Relaxed structures from a DFT study of Si2Cl6 adsorbed on bare β-Ga2O3(010)

They can include metastable forms and reference structures, such as a clean host or a free molecule. Learned potentials proposed many of the starting structures, and made any amorphous part.

A slab (Cl6Ga48O72Si2), relaxed in r2SCAN+rVV10 with the first 40 atoms held:
128
Lattice="11.595 0 0 -2.9132 11.8541 0 0 0 29" pbc="T T F"
O 1.456 0.069 5.014
O 7.253 0.069 5.014
O 1.499 3.641 5.036
O 7.296 3.641 5.036
O 4.134 3.983 5
O 9.931 3.983 5
O -1.263 7.878 5.001
O 4.535 7.878 5.001
O 1.372 8.219 5.035
O 7.17 8.219 5.035
O 1.415 11.791 5.014
O 7.213 11.791 5.014
Ga 1.415 1.8 5.404
Ga 7.213 1.8 5.404
Ga -0.049 4.481 5.366
Ga 5.748 4.481 5.366
Ga 2.92 7.38 5.366
Ga 8.718 7.38 5.366
Ga 1.456 10.06 5.404
Ga 7.253 10.06 5.404
Ga 4.34 0.983 6.488
Ga 10.137 0.983 6.488
Ga 3.006 4.064 6.47
Ga 8.803 4.064 6.47
Ga -0.135 7.796 6.471
Ga 5.663 7.796 6.471
Ga -1.469 10.877 6.488
Ga 4.329 10.877 6.488
O 0.099 5.854 6.574
O 5.896 5.854 6.574
O 2.772 6.006 6.574
O 8.57 6.006 6.574
O 0.068 2.008 6.723
O 5.866 2.008 6.723
O 2.818 2.07 6.684
O 8.616 2.07 6.684
O 0.053 9.79 6.684
O 5.85 9.79 6.684
O 2.803 9.852 6.723
O 8.6 9.852 6.723
O 1.469 0.014 8.057
O 4.28 0.025 8.104
O 1.579 3.926 8.123
O 7.371 3.891 8.135
O 4.205 4.104 8.054
O 9.969 4.108 8.09
O -1.292 7.749 8.105
O 4.473 7.751 8.072
O 7.089 7.938 8.116
O 1.307 7.965 8.148
O 4.385 11.839 8.095
O 7.198 11.844 8.062
Ga 1.342 1.932 8.221
Ga 7.132 1.911 8.243
Ga 0.002 4.935 8.212
Ga 5.834 4.934 8.194
Ga 2.845 6.923 8.204
Ga 8.665 6.934 8.207
Ga 1.535 9.948 8.244
Ga 7.324 9.925 8.229
Ga 10.136 1.089 9.518
Ga 3.06 4.082 9.548
Ga -1.471 10.756 9.506
Ga 4.338 1.089 9.588
O 8.569 2.065 9.63
O 2.78 2.155 9.639
Ga 8.797 4.03 9.617
Ga -0.122 7.827 9.635
Ga 5.625 7.775 9.573
O 5.883 9.712 9.638
O 0.099 9.779 9.627
Ga 4.333 10.784 9.579
O 5.983 1.887 9.744
O 0.102 2.033 9.676
O 8.618 5.939 9.747
O 8.556 9.832 9.69
O 0.067 5.922 9.764
O 5.863 5.885 9.751
O 2.815 5.965 9.765
O 2.685 9.987 9.752
O 1.61 0.074 10.868
O 7.071 11.796 10.907
O 4.287 3.921 11.094
O 10.061 3.994 11.115
O 4.408 7.918 11.138
O 4.262 0.235 11.221
Ga 1.327 1.917 11.184
O 7.443 3.787 11.229
O -1.392 7.861 11.188
O 7.198 7.984 11.202
Ga 7.317 9.935 11.218
O 4.412 11.655 11.203
Ga 7.271 1.717 11.313
O 1.475 3.841 11.267
Ga 5.887 4.847 11.339
Ga -0.009 4.96 11.343
Ga 8.684 6.862 11.347
O 1.25 8.057 11.262
Ga 1.417 10.171 11.314
Ga 2.816 6.991 11.369
Ga 4.191 10.279 12.407
Ga 10.354 0.668 12.545
Ga 4.499 1.581 12.455
Ga 2.973 4.158 12.454
Ga 5.791 7.688 12.486
O -0.208 10.062 12.482
Ga -1.658 11.192 12.512
O 8.913 1.833 12.562
Ga 8.875 3.738 12.569
Ga -0.16 8.154 12.565
O 0.508 1.195 12.788
O 6.161 1.92 12.792
O 8.754 5.725 12.827
O 2.789 5.888 12.802
O 5.831 5.931 12.775
O -0.025 6.109 12.849
O 5.778 9.542 12.772
O 2.538 9.936 12.785
O 8.216 10.621 12.796
O 2.955 2.367 12.896
Cl -0.599 3.55 14.032
Si -0.503 5.719 14.403
Cl 7.774 7.848 14.37
Si 8.766 5.974 14.602
Cl 7.73 4.036 14.653
Cl -0.38 8.22 14.772
Cl 0.964 5.554 15.813
Cl 8.682 6.111 16.734

A slab (Cl6Ga48O72Si2), relaxed in r2SCAN+rVV10 with the first 40 atoms held:
128
Lattice="11.595 0 0 -2.9132 11.8541 0 0 0 29" pbc="T T F"
O 1.456 0.069 5.014
O 7.253 0.069 5.014
O 1.499 3.641 5.036
O 7.296 3.641 5.036
O 4.134 3.983 5
O 9.931 3.983 5
O -1.263 7.878 5.001
O 4.535 7.878 5.001
O 1.372 8.219 5.035
O 7.17 8.219 5.035
O 1.415 11.791 5.014
O 7.213 11.791 5.014
Ga 1.415 1.8 5.404
Ga 7.213 1.8 5.404
Ga -0.049 4.481 5.366
Ga 5.748 4.481 5.366
Ga 2.92 7.38 5.366
Ga 8.718 7.38 5.366
Ga 1.456 10.06 5.404
Ga 7.253 10.06 5.404
Ga 4.34 0.983 6.488
Ga 10.137 0.983 6.488
Ga 3.006 4.064 6.47
Ga 8.803 4.064 6.47
Ga -0.135 7.796 6.471
Ga 5.663 7.796 6.471
Ga -1.469 10.877 6.488
Ga 4.329 10.877 6.488
O 0.099 5.854 6.574
O 5.896 5.854 6.574
O 2.772 6.006 6.574
O 8.57 6.006 6.574
O 0.068 2.008 6.723
O 5.866 2.008 6.723
O 2.818 2.07 6.684
O 8.616 2.07 6.684
O 0.053 9.79 6.684
O 5.85 9.79 6.684
O 2.803 9.852 6.723
O 8.6 9.852 6.723
O 1.469 0.014 8.056
O 4.28 0.023 8.101
O 1.581 3.922 8.115
O 7.361 3.895 8.146
O 4.2 4.108 8.061
O 9.958 4.116 8.098
O -1.29 7.745 8.099
O 4.468 7.751 8.062
O 7.087 7.938 8.114
O 1.307 7.965 8.146
O 4.388 11.837 8.1
O 7.199 11.846 8.056
Ga 1.346 1.933 8.219
Ga 7.129 1.912 8.247
Ga 0.001 4.928 8.21
Ga 5.827 4.939 8.202
Ga 2.841 6.921 8.202
Ga 8.667 6.931 8.21
Ga 1.538 9.948 8.246
Ga 7.322 9.928 8.219
Ga 10.135 1.111 9.499
Ga -1.467 10.749 9.5
Ga 4.338 1.075 9.591
O 8.564 2.079 9.629
O 2.788 2.151 9.64
Ga 8.783 4.045 9.63
Ga 3.051 4.083 9.555
Ga -0.116 7.815 9.631
Ga 5.618 7.777 9.556
O 5.88 9.71 9.639
O 0.103 9.781 9.63
Ga 4.329 10.785 9.591
O 0.107 2.041 9.676
O 8.56 9.819 9.676
O 5.983 1.871 9.753
O 0.069 5.905 9.764
O 5.86 5.893 9.762
O 2.808 5.966 9.762
O 8.598 5.955 9.764
O 2.684 9.989 9.753
O 1.603 0.061 10.867
O 7.064 11.8 10.866
O 4.297 3.947 11.106
O 10.033 4.007 11.135
O -1.366 7.851 11.137
O 4.37 7.913 11.105
O 4.246 0.213 11.22
Ga 1.347 1.911 11.181
O 1.492 3.847 11.226
O 7.173 8.013 11.222
Ga 7.319 9.949 11.18
O 4.42 11.646 11.22
Ga 7.266 1.712 11.317
O 7.428 3.787 11.258
Ga -0.016 4.943 11.348
Ga 8.681 6.917 11.349
O 1.239 8.072 11.259
Ga 1.401 10.148 11.316
Ga 5.892 4.874 11.367
Ga 2.776 6.986 11.366
Ga 2.966 4.149 12.445
Ga 5.701 7.711 12.445
Ga 10.348 0.664 12.514
Ga 4.496 1.551 12.458
O 8.916 1.811 12.533
O -0.251 10.047 12.532
Ga 4.169 10.308 12.457
Ga -1.682 11.195 12.514
Ga 8.864 3.708 12.591
Ga -0.196 8.151 12.591
O 0.503 1.194 12.773
O 6.156 1.893 12.802
O 8.696 5.733 12.826
O 2.786 5.88 12.805
O 5.881 5.98 12.805
O -0.031 6.123 12.829
O 2.51 9.966 12.802
O 8.163 10.666 12.772
O 2.944 2.348 12.857
O 5.723 9.512 12.857
Cl -0.336 3.601 13.926
Cl 8.976 8.254 13.923
Si -0.293 5.736 14.452
Si 8.944 6.121 14.452
Cl 8.173 3.854 14.749
Cl 0.469 8.011 14.754
Cl 0.934 5.314 16.061
Cl 7.731 6.544 16.073

A slab (Cl6Ga48O72Si2), relaxed in r2SCAN+rVV10 with the first 40 atoms held:
128
Lattice="11.595 0 0 -2.9132 11.8541 0 0 0 29" pbc="T T F"
O 1.456 0.069 5.014
O 7.253 0.069 5.014
O 1.499 3.641 5.036
O 7.296 3.641 5.036
O 4.134 3.983 5
O 9.931 3.983 5
O -1.263 7.878 5.001
O 4.535 7.878 5.001
O 1.372 8.219 5.035
O 7.17 8.219 5.035
O 1.415 11.791 5.014
O 7.213 11.791 5.014
Ga 1.415 1.8 5.404
Ga 7.213 1.8 5.404
Ga -0.049 4.481 5.366
Ga 5.748 4.481 5.366
Ga 2.92 7.38 5.366
Ga 8.718 7.38 5.366
Ga 1.456 10.06 5.404
Ga 7.253 10.06 5.404
Ga 4.34 0.983 6.488
Ga 10.137 0.983 6.488
Ga 3.006 4.064 6.47
Ga 8.803 4.064 6.47
Ga -0.135 7.796 6.471
Ga 5.663 7.796 6.471
Ga -1.469 10.877 6.488
Ga 4.329 10.877 6.488
O 0.099 5.854 6.574
O 5.896 5.854 6.574
O 2.772 6.006 6.574
O 8.57 6.006 6.574
O 0.068 2.008 6.723
O 5.866 2.008 6.723
O 2.818 2.07 6.684
O 8.616 2.07 6.684
O 0.053 9.79 6.684
O 5.85 9.79 6.684
O 2.803 9.852 6.723
O 8.6 9.852 6.723
O 9.989 4.122 8.044
O -1.311 7.781 8.048
O 1.558 3.897 8.131
O 7.377 3.897 8.087
O 4.183 4.088 8.068
O 4.462 7.779 8.084
O 1.332 7.974 8.149
O -1.433 11.847 8.104
O 1.393 11.849 8.075
O 4.392 11.819 8.117
O 7.183 11.843 8.095
Ga 1.33 1.903 8.242
Ga 7.148 1.888 8.208
Ga 0.017 4.949 8.204
Ga 5.816 4.911 8.175
Ga 2.854 6.892 8.225
Ga 8.659 6.954 8.192
O 7.089 7.977 8.159
Ga 7.349 9.941 8.228
Ga 1.578 9.946 8.273
Ga 8.816 4.084 9.521
Ga -0.144 7.874 9.547
Ga 4.322 1.043 9.553
Ga 10.103 1.012 9.611
O 2.765 2.067 9.595
O 8.595 2.095 9.59
Ga 2.99 3.981 9.556
Ga 5.601 7.816 9.588
O 0.124 9.801 9.635
Ga -1.387 10.857 9.636
O 0.096 1.909 9.695
O 5.923 1.946 9.67
O 5.818 5.907 9.703
O 0.102 5.979 9.705
O 8.588 5.997 9.732
O 5.945 9.748 9.722
O 8.61 9.923 9.701
Ga 4.386 10.813 9.67
O 2.883 5.895 9.772
O 2.758 9.995 9.775
O 7.329 3.861 11.01
O 10.08 4.03 11.002
O 7.446 0.07 11.105
Ga 7.217 1.944 11.143
O 4.258 3.692 11.146
O -1.381 7.945 11.066
O 1.501 0.018 11.216
O 4.208 0.153 11.181
O 1.456 3.825 11.195
Ga 5.751 4.816 11.213
O 4.527 7.835 11.202
O 1.454 8.073 11.223
Ga 7.485 9.983 11.196
O 7.155 11.835 11.153
Ga -0.008 5.039 11.325
Ga 1.025 1.91 11.364
Ga 2.906 6.924 11.37
Ga 8.71 6.916 11.372
Ga 1.694 10.05 11.432
O 7.201 8.099 11.452
Ga 4.335 1.601 12.321
Ga 8.76 4.106 12.341
Ga -0.062 7.847 12.415
Ga 2.873 4.101 12.464
O 8.574 2.309 12.59
Ga 5.762 7.412 12.569
O 0.081 9.699 12.646
Ga 9.914 1.072 12.683
Ga -1.357 10.803 12.687
O 6.071 1.528 12.778
O -0.069 1.816 12.803
O 5.844 5.654 12.761
O 2.934 5.828 12.8
O 8.681 5.808 12.788
O 0.037 6.1 12.779
O 2.873 10.204 12.837
Ga 3.941 11.6 12.834
O 8.444 10.252 12.937
O 2.825 2.316 12.953
O 5.71 11.664 13.602
Cl 5.62 8.472 14.418
Cl 9.281 8.116 14.48
Si 8.354 10.004 14.737
Cl -1.473 11.459 14.842
Si 6.411 11.312 15.061
Cl 10.067 1.323 15.611
Cl 4.97 10.882 16.422
Cl 8.385 9.793 16.883

A slab (Cl6Ga48O72Si2), relaxed in r2SCAN+rVV10 with the first 40 atoms held:
128
Lattice="11.595 0 0 -2.9132 11.8541 0 0 0 29" pbc="T T F"
O 1.456 0.069 5.014
O 7.253 0.069 5.014
O 1.499 3.641 5.036
O 7.296 3.641 5.036
O 4.134 3.983 5
O 9.931 3.983 5
O -1.263 7.878 5.001
O 4.535 7.878 5.001
O 1.372 8.219 5.035
O 7.17 8.219 5.035
O 1.415 11.791 5.014
O 7.213 11.791 5.014
Ga 1.415 1.8 5.404
Ga 7.213 1.8 5.404
Ga -0.049 4.481 5.366
Ga 5.748 4.481 5.366
Ga 2.92 7.38 5.366
Ga 8.718 7.38 5.366
Ga 1.456 10.06 5.404
Ga 7.253 10.06 5.404
Ga 4.34 0.983 6.488
Ga 10.137 0.983 6.488
Ga 3.006 4.064 6.47
Ga 8.803 4.064 6.47
Ga -0.135 7.796 6.471
Ga 5.663 7.796 6.471
Ga -1.469 10.877 6.488
Ga 4.329 10.877 6.488
O 0.099 5.854 6.574
O 5.896 5.854 6.574
O 2.772 6.006 6.574
O 8.57 6.006 6.574
O 0.068 2.008 6.723
O 5.866 2.008 6.723
O 2.818 2.07 6.684
O 8.616 2.07 6.684
O 0.053 9.79 6.684
O 5.85 9.79 6.684
O 2.803 9.852 6.723
O 8.6 9.852 6.723
O 9.985 4.076 8.036
O -1.366 7.81 8.038
O 4.467 7.78 8.048
O 4.299 0 8.12
O 10.111 0.02 8.109
O 1.568 3.877 8.12
O 7.35 3.88 8.118
O 4.177 4.114 8.051
O 7.093 7.986 8.11
O -1.399 11.816 8.123
O 4.362 11.829 8.124
Ga 1.341 1.879 8.232
Ga 0.011 4.904 8.169
Ga 5.809 4.933 8.193
Ga 2.851 6.943 8.204
Ga 8.615 6.929 8.192
O 1.283 7.987 8.154
Ga 1.557 9.95 8.189
Ga 7.13 1.884 8.262
Ga 7.348 9.967 8.258
Ga 8.789 4.002 9.518
Ga 3.01 4.06 9.537
Ga -0.251 7.818 9.523
Ga 5.645 7.859 9.547
Ga 10.107 1.036 9.64
O 2.799 2.068 9.63
O 8.561 2.06 9.614
O 5.914 9.787 9.631
Ga 4.327 1.011 9.655
O 0.14 1.888 9.72
O 8.667 5.929 9.707
O 0.059 5.953 9.659
O 5.863 5.964 9.684
O 0.133 9.752 9.709
O 2.809 9.916 9.67
O 8.565 9.952 9.739
Ga -1.441 10.834 9.682
Ga 4.412 10.858 9.684
O 5.932 1.862 9.758
O 2.767 5.989 9.752
O 10.057 3.893 10.989
O 4.261 4.01 11.014
O 1.509 3.843 11.064
O 7.265 3.869 11.122
O 4.416 7.912 11.079
O 7.227 7.995 11.136
Ga 1.591 9.964 11.057
O 1.692 0.04 11.162
O 10.002 0.03 11.205
Ga 1.364 1.922 11.219
Ga -0.024 4.895 11.193
O -1.269 7.853 11.154
O 1.408 11.793 11.242
Ga 5.787 5.008 11.295
Ga 8.71 6.907 11.318
O 4.38 11.818 11.293
Ga 6.97 1.918 11.414
Ga 2.9 6.921 11.388
Ga 7.484 9.945 11.378
O 1.466 8.197 11.606
Ga 8.743 4.136 12.332
Ga 2.95 4.118 12.357
Ga 5.747 7.766 12.416
O 2.785 2.298 12.627
Ga -0.103 7.49 12.58
O 5.951 9.588 12.602
Ga 4.203 1.126 12.712
Ga 9.981 1.154 12.683
O 8.607 2.335 12.664
O 0.125 5.743 12.734
O 0.193 1.391 12.85
O 5.806 1.844 12.847
O 2.928 5.828 12.818
O 8.795 5.849 12.775
O 5.882 6.027 12.77
O 8.715 10.042 12.759
Ga 4.677 10.851 12.82
Ga -1.922 11.503 12.838
O 3.027 10.199 13.335
O -0.216 8.508 14.047
Cl 0.012 11.611 14.135
Cl 8.899 0.046 14.408
Si 2.849 9.46 14.788
Cl 4.339 7.992 14.862
Si 0.771 8.458 15.306
Cl 1.182 6.561 15.927
Cl 3.295 10.812 16.262
Cl -0.064 9.454 16.877
